Relaxed structures from a DFT study of one Cl2 molecule in borophosphosilicate glass with three B and two P to 14 Si (modelled as Si28B6P4O75)

They can include metastable forms, forms that only their symmetry keeps from distorting, and reference structures, such as a clean host or a free molecule. Many lattices were held, and may come from another functional. Learned potentials proposed many of the starting structures, and made any amorphous part.

A cell of the film with one added Cl2 (6 B, 2 Cl, 75 O, 4 P and 28 Si atoms), relaxed in r2SCAN+rVV10:
115
Lattice="11.6022 -0.2262 0.2442 -0.2275 11.764 -0.137 0.246 -0.1383 11.7051" pbc="T T T"
B 4.689 1.191 0.101
Si 5.782 8.672 0.053
O 1.465 8.837 0.051
O 4.814 9.931 0.321
O 10.77 0.509 0.373
O 8.385 1.564 0.352
O 5.068 7.277 0.484
O 9.873 3.655 0.647
O 8.346 10.814 0.692
O 2.603 3.264 0.909
Si 10.257 5.199 0.899
O 7.133 8.809 0.93
Si 9.316 0.462 1.082
O 0.181 5.524 1.193
O 4.72 0.665 1.371
O 4.387 4.931 1.546
O 6.913 5.824 1.535
P 1.91 9.15 1.501
B 7.918 9.782 1.47
O 2.551 10.584 1.476
Si 4.186 10.857 1.477
Si 5.346 6.24 1.703
P 3.11 4.127 1.964
O 9.27 5.891 1.958
O 2.788 8.13 2.074
B 7.994 6.299 2.224
B 0.933 5.864 2.281
O 0.544 9.302 2.254
O 2.132 5.223 2.542
Cl 7.139 3.099 2.575
O 9.421 0.785 2.678
O 8.296 9.734 2.777
O 4.907 10.455 2.861
O 0.501 6.788 3.189
O 5.104 6.825 3.167
O 7.816 7.215 3.211
O 3.541 3.36 3.261
Si 0.088 8.318 3.51
Si 8.556 8.519 3.813
O 10.119 8.214 3.918
O 7.464 0.622 4.205
P 9.035 0.639 4.189
Cl 7.16 4.274 4.175
Si 4.48 10.201 4.398
O 2.885 10.391 4.443
O 5.261 2.039 4.718
Si 3.804 2.723 4.734
Si 4.932 7.15 4.719
O 9.357 2.065 4.789
O 0.786 8.875 4.827
O 9.463 11.318 4.767
O 4.889 8.746 4.923
O 2.779 1.547 5.141
O 0.236 1.895 5.176
O 3.555 6.472 5.213
Si 6.256 0.903 5.279
O 7.876 8.724 5.263
O 5.227 11.283 5.344
O 1.288 4.963 5.486
Si 1.735 9.968 5.499
O 6.21 6.661 5.629
O 3.67 3.926 5.813
Si 10.494 2.385 5.923
O 1.019 11.347 5.936
Si 1.441 1.181 5.974
O 10.636 4 5.959
B 11.584 4.967 6.043
Si 2.802 5.291 5.998
Si 7.418 7.55 6.277
O 11.217 6.236 6.454
O 8.727 6.566 6.565
O 6.887 1.409 6.669
O 2.443 9.215 6.729
P 10.09 7.02 7.223
O 10.329 8.452 7.25
O 10.098 1.871 7.391
O 1.429 1.818 7.46
O 2.705 5.729 7.539
O 6.949 8.152 7.686
Si 3.04 9.388 8.197
Si 6.855 1.232 8.271
O 4.483 8.709 8.303
O 3.084 10.965 8.544
O 10.056 6.341 8.648
O 5.716 0.172 8.69
O 8.265 0.664 8.792
Si 9.751 1.286 8.848
O 3.622 1.802 8.838
Si 5.809 7.947 8.799
Si 2.054 2.222 8.894
O 6.531 2.649 8.985
Si 2.224 5.364 9.037
O 5.534 6.371 9.032
O 1.919 3.792 9.116
O 2.037 8.697 9.239
Si 4.231 0.368 9.275
O 10.74 0.137 9.407
O 0.855 6.106 9.399
B 4.766 5.575 9.832
O 9.811 2.515 9.918
O 3.423 5.816 10.012
Si 11.025 6.519 9.957
O 1.299 1.464 10.105
O 6.354 8.551 10.188
O 5.313 4.49 10.425
O 11.228 8.061 10.396
Si 0.983 9.129 10.362
O 0.666 10.685 10.385
Si 6.299 3.243 10.481
Si 11.778 0.123 10.659
O 4.23 0.317 10.888
O 7.745 3.675 11.071
O 10.31 5.774 11.172
Si 9.081 2.814 11.338
O 5.674 2.139 11.483

A cell of the film with one added Cl2 (6 B, 2 Cl, 75 O, 4 P and 28 Si atoms), relaxed in r2SCAN+rVV10:
115
Lattice="11.6022 -0.2262 0.2442 -0.2275 11.764 -0.137 0.246 -0.1383 11.7051" pbc="T T T"
O 1.505 8.806 -0.013
Si 5.821 8.59 0.076
O 8.364 1.562 0.331
O 4.802 9.819 0.303
O 10.787 0.556 0.373
O 5.218 7.162 0.565
O 9.777 3.682 0.671
O 8.393 10.827 0.671
Si 10.226 5.206 0.929
O 7.193 8.81 0.895
O 2.573 3.21 0.97
Si 9.325 0.494 1.065
O 0.161 5.488 1.2
O 4.751 0.608 1.304
P 1.917 9.119 1.447
B 7.95 9.799 1.442
O 2.551 10.556 1.425
Si 4.188 10.805 1.414
O 4.382 4.86 1.57
O 6.934 5.59 1.781
Si 5.383 6.125 1.802
P 3.087 4.09 2.005
O 9.293 5.917 2.029
O 2.791 8.103 2.034
O 0.539 9.27 2.182
B 0.92 5.85 2.28
B 8.006 6.255 2.331
O 2.121 5.216 2.547
O 9.438 0.852 2.653
O 8.29 9.771 2.759
O 4.903 10.423 2.801
O 5.076 6.744 3.235
O 0.489 6.79 3.172
O 7.787 7.259 3.216
O 3.504 3.357 3.325
Si 0.079 8.326 3.469
Si 8.549 8.566 3.802
O 10.109 8.236 3.888
O 7.443 0.792 4.102
P 9.015 0.715 4.153
Si 4.448 10.225 4.331
O 2.857 10.438 4.386
Cl 7.347 4.334 4.466
O 9.367 11.359 4.745
O 5.288 2.131 4.804
O 9.399 2.111 4.777
Si 3.805 2.758 4.806
Si 4.915 7.184 4.761
O 0.772 8.915 4.774
O 4.842 8.782 4.879
Si 6.267 0.927 5.242
O 2.81 1.56 5.221
O 0.254 1.912 5.215
O 5.215 11.318 5.235
O 3.545 6.521 5.289
O 7.881 8.812 5.252
O 1.278 4.996 5.466
Si 1.733 9.988 5.462
O 6.198 6.793 5.689
Si 10.505 2.405 5.944
O 3.649 3.971 5.869
Si 1.452 1.193 6.021
O 10.644 4.02 6.002
Si 2.77 5.331 6.032
O 1.03 11.357 5.959
B 11.581 4.998 6.051
Si 7.428 7.665 6.298
Cl 7.263 4.113 6.433
O 11.222 6.273 6.451
O 8.766 6.724 6.584
O 6.958 1.206 6.661
O 2.472 9.201 6.657
P 10.142 7.088 7.254
O 10.461 8.503 7.333
O 10.079 1.873 7.398
O 1.425 1.836 7.505
O 2.602 5.766 7.566
O 6.955 8.258 7.711
Si 3.018 9.365 8.146
Si 6.891 1.127 8.263
O 4.452 8.677 8.324
O 3.072 10.946 8.476
O 5.732 0.103 8.712
O 10.081 6.357 8.658
O 8.301 0.607 8.832
O 3.656 1.774 8.822
Si 5.803 7.936 8.786
Si 9.762 1.292 8.864
Si 2.096 2.226 8.923
O 6.566 2.583 8.915
O 5.56 6.338 8.942
Si 2.215 5.382 9.083
Si 4.229 0.319 9.245
O 1.996 3.796 9.169
O 1.962 8.703 9.155
O 10.792 0.179 9.413
O 0.839 6.074 9.516
B 4.774 5.561 9.748
O 9.783 2.537 9.921
O 3.454 5.879 9.989
Si 11.008 6.524 10
O 1.357 1.466 10.142
O 6.347 8.45 10.205
O 5.265 4.425 10.287
Si 0.97 9.133 10.335
Si 0.21 0.372 10.432
Si 6.265 3.191 10.399
O 11.206 8.07 10.424
O 0.67 10.691 10.409
O 4.192 0.233 10.857
O 7.678 3.661 11.041
O 10.257 5.803 11.212
Si 9.026 2.823 11.332
O 5.614 2.09 11.38
B 4.916 0.992 11.743

A cell of the film with one added Cl2 (6 B, 2 Cl, 75 O, 4 P and 28 Si atoms), relaxed in r2SCAN+rVV10:
115
Lattice="11.6022 -0.2262 0.2442 -0.2275 11.764 -0.137 0.246 -0.1383 11.7051" pbc="T T T"
O 1.003 9.878 -0.044
Si 5.791 8.447 0.138
O 4.789 9.647 0.497
O 5.221 7.003 0.613
O 8.184 10.798 0.714
O 2.524 3.409 0.819
O 9.669 3.698 0.833
Si 9.279 0.398 0.934
O 7.197 8.669 0.919
Si 10.229 5.202 0.997
O 2.243 7.949 1.105
P 1.643 9.279 1.233
O 4.759 0.46 1.308
O 0.148 5.473 1.287
B 7.878 9.712 1.483
Si 4.218 10.685 1.571
O 2.604 10.423 1.709
O 4.45 4.729 1.839
O 6.94 5.511 1.93
Si 5.397 6.045 1.911
P 3.02 4.103 1.992
O 9.298 6.002 2.031
O 0.442 9.338 2.228
B 0.952 5.923 2.293
B 8.011 6.213 2.414
O 9.454 0.81 2.523
O 2.169 5.31 2.546
O 8.265 9.674 2.79
O 4.957 10.404 2.97
O 3.16 3.175 3.249
O 0.544 6.861 3.204
O 5.029 6.862 3.247
O 7.791 7.174 3.342
Si 0.084 8.377 3.512
Si 8.551 8.502 3.875
P 9.041 0.749 4.035
O 7.478 0.89 4.036
O 10.119 8.227 3.996
O 5.223 2.095 4.481
Si 4.619 10.242 4.541
O 9.47 2.142 4.624
Si 3.746 2.711 4.692
O 3.035 10.411 4.716
O 9.35 11.383 4.656
Si 5.01 7.181 4.825
O 0.841 8.981 4.769
O 5.049 8.781 5.055
Si 6.289 1.089 5.155
O 2.827 1.55 5.325
O 0.254 1.861 5.283
O 7.897 8.683 5.342
O 5.421 11.402 5.335
O 10.798 4.131 5.441
O 1.437 5.019 5.415
O 3.634 6.584 5.414
B 0.12 5.252 5.627
O 6.296 6.582 5.636
Si 1.773 9.957 5.622
O 3.801 3.985 5.689
Si 10.569 2.564 5.758
Si 2.909 5.296 6.04
Si 1.462 1.18 6.113
O 1.066 11.342 6.076
Si 7.486 7.458 6.327
O 6.838 1.753 6.525
O 11.338 6.161 6.542
O 8.851 6.543 6.566
O 2.299 9.045 6.842
O 10.096 2.48 7.299
P 10.198 6.946 7.279
O 10.52 8.36 7.346
Cl 8.787 10.697 7.258
O 1.446 1.865 7.575
O 2.747 5.511 7.615
O 6.971 7.924 7.774
Si 6.785 1.597 8.139
Si 3.086 9.215 8.227
O 4.447 8.369 8.257
O 3.371 10.795 8.37
O 5.871 0.319 8.511
O 10.074 6.253 8.689
O 8.241 1.385 8.752
Si 9.757 1.895 8.764
Si 5.792 7.702 8.847
O 3.65 1.638 8.909
O 6.206 2.895 8.924
Si 2.118 2.133 9.027
Si 2.251 5.263 9.13
Si 4.407 0.237 9.173
O 10.712 0.694 9.211
O 5.584 6.124 9.15
Cl 8.517 10.183 9.163
O 2.051 3.69 9.357
O 0.851 5.984 9.391
O 2.123 8.725 9.422
O 0.26 10.656 9.52
O 9.869 2.996 9.96
B 4.71 5.488 9.995
Si 11.051 6.422 10
O 3.397 5.877 10.079
O 1.357 1.308 10.192
Si 0.813 9.3 10.151
O 6.226 8.362 10.252
Si 11.649 0.135 10.392
O 11.263 7.96 10.426
Si 6.147 3.214 10.525
O 5.109 4.415 10.716
O 4.481 -0.011 10.77
O 7.602 3.643 11.091
O 10.33 5.716 11.236
O 5.645 1.968 11.421
Si 9.018 2.921 11.354
B 5.037 0.799 11.726
O 10.942 0.085 11.866
O 8.711 1.404 11.851

A cell of the film with one added Cl2 (6 B, 2 Cl, 75 O, 4 P and 28 Si atoms), relaxed in r2SCAN+rVV10:
115
Lattice="11.6022 -0.2262 0.2442 -0.2275 11.764 -0.137 0.246 -0.1383 11.7051" pbc="T T T"
B 4.699 1.045 0.096
Si 5.907 8.521 0.08
O 10.646 0.505 0.33
O 8.256 1.521 0.272
O 4.916 9.756 0.364
O 5.284 7.098 0.545
O 9.763 3.582 0.677
O 8.272 10.809 0.767
O 2.617 3.284 0.935
O 7.284 8.684 0.911
Si 10.204 5.097 0.999
Si 9.207 0.483 1.058
O 0.139 5.393 1.271
P 1.964 8.911 1.34
O 4.722 0.503 1.358
B 7.937 9.725 1.51
O 2.646 10.313 1.524
Si 4.253 10.686 1.489
O 4.361 4.903 1.656
O 2.768 7.787 1.818
O 6.9 5.531 1.899
Si 5.388 6.146 1.85
Cl 1.41 1.481 1.975
P 3.089 4.112 2.049
O 0.561 8.99 2.035
O 9.273 5.737 2.138
B 0.878 5.772 2.356
B 8.005 6.13 2.44
O 9.323 0.955 2.615
O 2.082 5.155 2.633
O 8.258 9.682 2.829
Cl 0.433 0.017 2.948
O 5.014 10.341 2.867
O 5.062 6.876 3.233
O 3.487 3.318 3.323
O 0.433 6.684 3.27
O 7.847 7.14 3.331
Si 0.108 8.257 3.447
O 10.155 8.26 3.913
Si 8.573 8.485 3.866
P 8.959 0.841 4.127
O 7.397 0.977 4.096
Si 4.571 10.245 4.415
O 2.981 10.484 4.424
O 9.411 2.228 4.731
O 0.875 8.942 4.665
O 9.253 11.469 4.739
O 5.264 2.238 4.824
Si 3.762 2.797 4.838
Si 4.928 7.201 4.795
O 4.941 8.802 5.015
Si 6.264 1.065 5.27
O 2.799 1.59 5.282
O 0.247 1.972 5.286
O 3.533 6.573 5.314
O 7.918 8.696 5.326
O 5.312 11.396 5.27
Si 1.799 10.012 5.419
O 1.25 5.07 5.519
O 6.206 6.646 5.648
O 3.602 4.029 5.872
O 1.043 11.346 5.935
Si 10.481 2.466 5.951
O 10.619 4.079 6.039
Si 1.431 1.19 6.051
B 11.554 5.054 6.114
Si 2.745 5.394 6.071
Si 7.395 7.534 6.325
O 11.192 6.312 6.563
O 2.518 9.209 6.618
O 6.936 1.47 6.672
O 8.694 6.565 6.689
O 10 1.919 7.379
P 10.043 7.038 7.358
O 10.253 8.474 7.421
O 1.394 1.761 7.563
O 2.594 5.799 7.618
O 6.829 8.153 7.689
Si 2.963 9.338 8.146
Si 6.83 1.208 8.259
O 4.362 8.614 8.445
O 3.04 10.908 8.527
O 5.674 0.127 8.57
O 8.231 0.636 8.8
Si 9.693 1.318 8.838
O 10.02 6.311 8.761
Si 5.739 7.871 8.834
O 3.599 1.742 8.927
Si 2.042 2.195 8.976
O 6.466 2.585 9.028
O 5.494 6.281 9.046
O 1.779 8.695 9.019
Si 2.17 5.367 9.119
O 1.952 3.777 9.152
Si 4.223 0.285 9.251
O 10.731 0.201 9.367
O 0.787 6.038 9.563
O 9.706 2.552 9.907
B 4.701 5.524 9.864
O 3.377 5.846 10.072
Si 10.96 6.478 10.092
O 1.266 1.469 10.195
O 6.387 8.415 10.202
Si 0.903 9.125 10.288
O 5.177 4.398 10.44
O 0.571 10.675 10.374
Si 6.198 3.177 10.517
O 11.154 8.024 10.52
Si 11.714 0.132 10.658
O 4.312 0.139 10.856
O 7.626 3.673 11.111
Si 8.964 2.797 11.333
O 10.231 5.754 11.316
O 5.585 2.064 11.515
O 1.852 8.7 11.545

A cell of the film with one added Cl2 (6 B, 2 Cl, 75 O, 4 P and 28 Si atoms), relaxed in r2SCAN+rVV10:
115
Lattice="11.6022 -0.2262 0.2442 -0.2275 11.764 -0.137 0.246 -0.1383 11.7051" pbc="T T T"
O 4.988 9.75 0.183
O 10.694 0.527 0.379
O 9.91 3.552 0.417
O 5.371 7.1 0.535
O 7.357 8.714 0.868
O 8.278 10.876 0.879
Si 9.197 0.556 0.995
Si 10.27 4.992 1.038
O 2.687 3.041 1.06
O 4.904 0.535 1.23
O 0.19 5.224 1.337
P 2.072 9.018 1.306
Si 4.379 10.72 1.311
O 2.745 10.44 1.365
O 4.37 4.87 1.482
B 8.052 9.69 1.517
O 6.897 5.398 1.85
Si 5.411 6.081 1.792
O 2.927 7.939 1.794
P 3.194 4.001 2.026
O 0.715 9.142 2.091
O 9.26 5.334 2.237
B 1.004 5.689 2.328
B 8.028 5.892 2.429
O 9.226 1.228 2.489
O 2.192 5.057 2.615
O 5.139 10.319 2.673
O 8.536 9.469 2.759
O 0.679 6.728 3.131
O 5.068 6.753 3.205
O 3.759 3.38 3.347
O 7.935 6.964 3.252
Si 0.288 8.254 3.432
Si 8.725 8.258 3.802
P 8.623 1.155 3.92
O 7.2 1.821 3.89
O 10.308 7.999 3.906
Cl 10.977 11.029 3.959
Si 4.729 10.309 4.23
O 3.12 10.433 4.287
O 8.44 -0.155 4.533
O 9.497 2.201 4.686
Si 4.931 7.248 4.723
O 1.047 8.88 4.706
O 5.12 8.863 4.846
Si 3.774 2.979 4.921
O 5.613 -0.162 5.081
Si 6.297 1.3 5.194
O 2.831 1.721 5.225
O 0.31 1.929 5.243
O 5.243 2.501 5.279
O 3.481 6.764 5.279
O 8.047 8.486 5.252
Si 2.014 9.992 5.375
O 1.131 5.296 5.468
O 6.149 6.632 5.625
Cl 10.293 10.4 5.721
Si 10.533 2.391 5.927
O 3.428 4.226 5.873
O 1.356 11.368 5.919
Si 1.534 1.215 6.025
Si 2.625 5.619 6.032
O 10.647 3.997 6.14
B 11.459 5.082 6.186
Si 7.345 7.495 6.314
O 7.131 1.43 6.569
O 2.751 9.254 6.608
O 11.007 6.276 6.722
O 8.519 6.474 6.914
O 10.038 1.697 7.278
O 1.405 1.759 7.537
P 9.871 6.974 7.547
O 2.441 6.009 7.587
O 6.72 8.296 7.559
O 10.027 8.422 7.603
Si 6.882 1.204 8.139
Si 3.008 9.457 8.175
O 5.618 0.221 8.359
O 2.992 11.041 8.507
O 4.395 8.811 8.653
O 8.223 0.553 8.762
Si 9.702 1.207 8.767
Si 5.751 7.952 8.797
O 3.584 1.871 8.93
Si 2.012 2.276 8.939
O 6.548 2.589 8.915
O 5.414 6.367 8.856
O 1.861 3.865 9.011
O 9.935 6.284 8.964
O 1.77 8.805 8.974
Si 2.113 5.453 9.074
Si 4.232 0.405 9.164
O 10.721 0.131 9.413
O 9.731 2.539 9.703
B 4.711 5.56 9.71
O 0.773 6.108 9.668
O 3.386 5.812 9.992
O 1.22 1.569 10.163
Si 10.952 6.553 10.231
O 6.552 8.296 10.151
O 5.289 4.473 10.261
Si 0.935 9.193 10.288
Si 6.285 3.239 10.38
O 0.662 10.753 10.433
O 11.161 8.129 10.519
O 4.447 0.224 10.749
Si 11.74 0.174 10.682
O 7.725 3.731 10.959
Si 9.034 2.807 11.14
O 5.674 2.169 11.426
O 1.869 8.703 11.537
O 10.298 5.928 11.552
B 5.074 0.989 11.7
Si 6.247 8.364 11.727
O 8.551 1.384 11.767

A cell of the film with one added Cl2 (6 B, 2 Cl, 75 O, 4 P and 28 Si atoms), relaxed in r2SCAN+rVV10:
115
Lattice="11.586 -0.1033 0.2494 -0.1051 11.793 0.2544 0.2481 0.2535 11.7058" pbc="T T T"
Cl 3.485 3.219 0.261
Cl 1.523 3.547 0.255
O 8.403 1.151 0.44
Si 7.318 2.363 0.432
O -0.023 9.674 0.404
Si 1.875 7.01 0.729
O 2.147 8.636 0.827
O 0.295 6.73 0.865
O 1.873 11.104 0.854
O 5.919 1.764 1.027
O 9.579 7.973 1.03
Si 5.418 10.32 1.201
O 7.014 10.638 1.249
O 7.803 3.595 1.333
B 5.942 7.665 1.345
O 5.183 8.78 1.615
O 0.063 0.879 1.688
O 9.606 5.426 1.791
Si 10.415 6.793 1.767
Si 1.422 0.054 1.948
O 2.738 6.304 1.903
Si 8.973 4.056 2.348
O 4.766 11.336 2.284
Si 5.521 0.995 2.4
O 2.553 1.091 2.361
O 10.054 2.853 2.385
O 6.152 6.794 2.375
Si 10.516 1.398 2.901
O 9.334 0.277 2.959
O 6.82 0.865 3.319
O 4.522 1.881 3.308
O 10.684 7.327 3.307
O 1.063 10.74 3.347
B 3.17 1.729 3.374
Si 2.746 6.268 3.524
O 8.304 4.307 3.794
Si 5.716 7.072 3.929
Si 8.109 0.246 4.017
O 1.42 7.15 3.963
O 2.571 4.809 4.149
O 4.103 6.922 4.088
O 2.5 2.243 4.435
O 11.298 5.129 4.423
P 11.498 6.572 4.414
O 6.103 8.555 4.397
O 11.002 1.578 4.459
B 1.466 10.518 4.629
O 6.541 6.032 4.827
O 7.73 10.545 4.8
O 2.708 10.915 5.04
Si 7.561 4.82 5.123
Si 2.824 3.627 5.211
O 8.521 1.219 5.251
Si 6.508 9.706 5.436
O 0.572 9.912 5.461
O 5.26 10.72 5.65
Si 10.001 1.642 5.736
O 4.356 3.777 5.699
O 11.091 7.336 5.697
O 6.724 3.601 5.763
B 5.499 3.166 6.153
O 8.679 5.286 6.222
Si 0.265 8.591 6.315
Si 3.765 10.749 6.266
O 10.021 3.052 6.485
O 1.816 3.623 6.481
O 10.461 0.511 6.824
O 6.97 9.034 6.833
O 1.633 7.973 6.871
O 3.697 0.187 7.027
O 5.454 2.107 7.006
O 3.554 9.366 7.051
Si 9.446 4.326 7.285
B 2.753 8.394 7.537
O 0.88 1.378 7.725
O 10.799 8.803 7.713
Si 4.35 1.366 7.922
Si 1.703 2.788 7.862
O 10.742 5.051 7.996
P 11.016 0.752 8.274
O 3.161 2.364 8.383
O 8.385 3.913 8.418
Si 7.237 9.347 8.391
O 8.682 10.063 8.584
O 3.114 7.759 8.672
O 0.858 3.69 8.902
O 5.824 4.429 8.931
Si 10.224 9.71 8.887
O 6.043 10.302 8.915
O 3.557 5.214 9.045
O 1.049 6.124 8.958
O 11.118 11.076 9.015
O 5.086 0.823 9.242
O 10.216 1.587 9.157
P 11.567 4.875 9.329
B 4.891 5.338 9.346
O 7.267 7.989 9.252
Si 2.573 6.457 9.444
Si 7.339 4.266 9.571
O 5.258 6.454 10.066
Si 5.854 11.407 10.082
O 7.709 5.664 10.322
O 10.411 8.889 10.265
O 2.045 10.135 10.32
Si 6.767 6.974 10.394
O 7.35 11.846 10.533
O 7.251 3.082 10.641
O 10.787 4.879 10.556
O 2.611 6.724 11.021
O 5.115 10.816 11.403
P 1.738 10.086 11.739
O 6.738 7.716 11.82
Si 10.348 9.426 11.783
O 9.517 10.793 11.772
Si 8.207 11.7 11.901

A cell of the film with one added Cl2 (6 B, 2 Cl, 75 O, 4 P and 28 Si atoms), relaxed in r2SCAN+rVV10:
115
Lattice="11.586 -0.1033 0.2494 -0.1051 11.793 0.2544 0.2481 0.2535 11.7058" pbc="T T T"
O 8.569 1.347 0.322
Si 7.42 2.497 0.352
O 2.237 8.468 0.63
Si 1.853 6.873 0.749
O 6.083 1.839 0.985
O 0.278 6.738 1.006
Si 5.704 10.431 1.101
O 7.87 3.765 1.219
B 6.023 7.714 1.243
O 9.758 8.247 1.197
O 7.295 10.776 1.181
O 5.413 8.904 1.519
O 1.113 10.462 1.488
O 9.503 5.667 1.86
O 2.711 6.203 1.936
Si 10.431 6.956 1.907
O 11.587 0.848 2.077
O 6.074 6.787 2.248
O 4.988 11.401 2.182
Si 5.544 1.123 2.317
O 10.109 3.036 2.307
Si 8.987 4.202 2.297
O 2.536 0.569 2.479
Si 1 11.681 2.559
O 9.138 0.553 2.944
Si 10.413 1.576 2.908
O 4.332 1.98 2.94
B 3.076 1.554 3.232
O 6.651 1.135 3.49
O 10.712 7.42 3.468
Si 2.723 6.152 3.555
O 8.293 4.289 3.749
Si 5.689 7.054 3.816
O 0.543 10.971 3.933
Si 7.959 0.387 4.045
O 1.438 7.081 4.03
O 2.471 4.696 4.149
O 4.113 6.759 4.081
O 5.965 8.579 4.217
O 2.418 2.098 4.29
O 11.244 5.112 4.378
O 10.874 1.721 4.462
P 11.512 6.539 4.495
O 7.501 10.64 4.628
O 6.63 6.124 4.722
Si 2.771 3.448 5.118
Si 7.575 4.866 5.062
B 1.126 10.565 5.089
Si 6.322 9.735 5.262
O 8.476 1.115 5.401
O 2.42 10.869 5.401
O 4.32 3.61 5.538
O 5.024 10.667 5.534
O 6.687 3.691 5.697
Si 9.965 1.614 5.785
O 11.158 7.18 5.861
O 0.335 9.821 5.916
B 5.5 3.144 6.053
O 8.704 5.299 6.163
O 1.805 3.376 6.419
Si 3.674 10.72 6.419
O 9.973 3.009 6.539
Si 0.297 8.366 6.584
O 6.787 9.026 6.641
O 10.623 0.497 6.78
O 5.532 2.117 6.938
O 1.798 7.877 6.882
O 3.809 0.174 7.168
Si 9.427 4.329 7.247
O 3.588 9.377 7.316
B 2.756 8.399 7.724
O 1.007 1.19 7.855
Si 1.762 2.655 7.868
Si 4.496 1.409 7.952
O 10.74 5.001 7.968
O 10.968 8.361 8.145
Si 7.236 9.378 8.144
O 8.775 9.899 8.071
P 11.107 0.594 8.269
O 8.339 3.923 8.345
O 3.27 2.392 8.365
O 6.259 10.522 8.721
O 0.874 3.601 8.838
Si 10.139 9.552 8.84
O 5.802 4.509 8.852
O 3.558 5.318 8.921
O 11.13 10.866 8.904
O 1.004 6.037 8.95
O 2.877 7.883 8.977
O 7.164 8.089 9.101
O 5.374 0.98 9.233
O 10.286 1.385 9.174
P 11.549 4.76 9.298
B 4.883 5.429 9.263
Si 7.317 4.344 9.486
Si 2.489 6.402 9.497
O 5.247 6.524 10.018
Si 6.177 11.535 9.981
O 7.729 5.771 10.148
Si 6.77 7.063 10.274
O 9.776 9.029 10.325
O 7.719 11.84 10.422
O 10.756 4.722 10.513
O 7.252 3.189 10.58
O 2.589 10.842 10.942
O 2.498 6.389 11.099
Cl 2.666 1.477 11.234
O 0.432 9.566 11.252
O 5.464 10.896 11.284
O 6.835 7.742 11.726
Si 10.396 9.53 11.722
Cl 2.698 3.4 11.824
P 1.788 10.043 11.861
O 9.922 11.054 11.937
Si 8.51 11.852 11.854

A cell of the film with one added Cl2 (6 B, 2 Cl, 75 O, 4 P and 28 Si atoms), relaxed in r2SCAN+rVV10:
115
Lattice="11.586 -0.1033 0.2494 -0.1051 11.793 0.2544 0.2481 0.2535 11.7058" pbc="T T T"
Cl 3.47 3.476 0.248
O 8.45 1.127 0.414
Si 7.349 2.327 0.413
O -0.04 9.646 0.398
Si 1.839 6.997 0.702
O 0.257 6.726 0.795
O 2.138 8.619 0.778
O 1.852 11.091 0.825
O 5.982 1.669 1.012
O 9.547 7.951 1.019
Cl 4.905 4.543 1.107
Si 5.421 10.308 1.22
O 7.839 3.553 1.32
O 7.017 10.631 1.263
B 5.955 7.66 1.351
O 5.192 8.766 1.635
O 0.059 0.88 1.683
O 9.6 5.413 1.81
Si 10.402 6.78 1.751
Si 1.426 0.061 1.918
O 2.633 6.307 1.924
O 2.562 1.116 2.279
O 4.767 11.312 2.312
Si 5.538 0.973 2.401
O 10.066 2.848 2.436
Si 8.976 4.037 2.358
O 6.196 6.798 2.387
Si 10.516 1.381 2.916
O 9.321 0.272 2.963
B 3.17 1.749 3.306
O 4.522 1.898 3.251
O 10.714 7.335 3.274
O 1.097 10.761 3.334
O 6.803 0.854 3.369
Si 2.717 6.273 3.539
O 8.266 4.298 3.781
Si 5.714 7.067 3.935
Si 8.107 0.228 4.034
O 4.101 6.914 4.049
O 1.418 7.171 4.016
O 2.554 4.822 4.183
O 2.487 2.254 4.364
P 11.488 6.608 4.428
O 6.08 8.547 4.424
O 11.01 1.531 4.476
O 11.276 5.168 4.472
B 1.499 10.553 4.619
O 6.523 6.021 4.84
O 7.731 10.52 4.802
O 2.743 10.948 5.021
Si 7.552 4.811 5.125
Si 2.817 3.603 5.2
O 8.53 1.179 5.278
Si 6.508 9.695 5.457
O 0.605 9.962 5.46
O 4.353 3.724 5.681
O 11.056 7.417 5.676
O 5.275 10.723 5.687
Si 10.01 1.615 5.752
O 6.723 3.593 5.773
B 5.502 3.15 6.165
O 8.681 5.278 6.208
Si 0.263 8.644 6.304
Si 3.769 10.777 6.273
O 10.011 3.039 6.473
O 1.821 3.57 6.48
O 6.979 9.022 6.85
O 10.487 0.508 6.857
O 1.613 7.997 6.874
O 3.692 0.227 7.016
O 5.472 2.122 7.054
O 3.519 9.407 7.067
Si 9.452 4.32 7.272
B 2.723 8.43 7.552
O 10.803 8.878 7.698
O 0.888 1.379 7.787
Si 4.354 1.374 7.947
Si 1.714 2.788 7.892
O 10.768 5.029 7.963
P 11.014 0.774 8.313
O 3.171 2.373 8.425
O 8.392 3.934 8.415
Si 7.251 9.349 8.405
O 8.679 10.1 8.586
O 3.082 7.803 8.692
O 0.891 3.713 8.935
O 5.826 4.428 8.935
O 1.048 6.141 8.935
Si 10.217 9.74 8.898
O 6.034 10.272 8.935
O 3.571 5.251 8.982
O 11.094 11.109 9.088
O 10.205 1.638 9.16
O 5.07 0.793 9.26
P 11.57 4.89 9.316
B 4.904 5.37 9.292
O 7.339 8 9.274
Si 2.572 6.468 9.427
Si 7.343 4.259 9.575
O 5.274 6.51 9.969
Si 5.843 11.382 10.099
O 10.4 8.872 10.249
O 7.696 5.652 10.342
O 2.003 10.137 10.288
Si 6.778 6.978 10.382
O 10.766 4.917 10.524
O 7.338 11.827 10.543
O 7.274 3.057 10.626
O 2.607 6.662 11.02
O 5.108 10.793 11.424
P 1.712 10.074 11.71
O 6.72 7.703 11.817
Si 10.331 9.396 11.771
O 9.504 10.761 11.761
Si 8.207 11.681 11.903
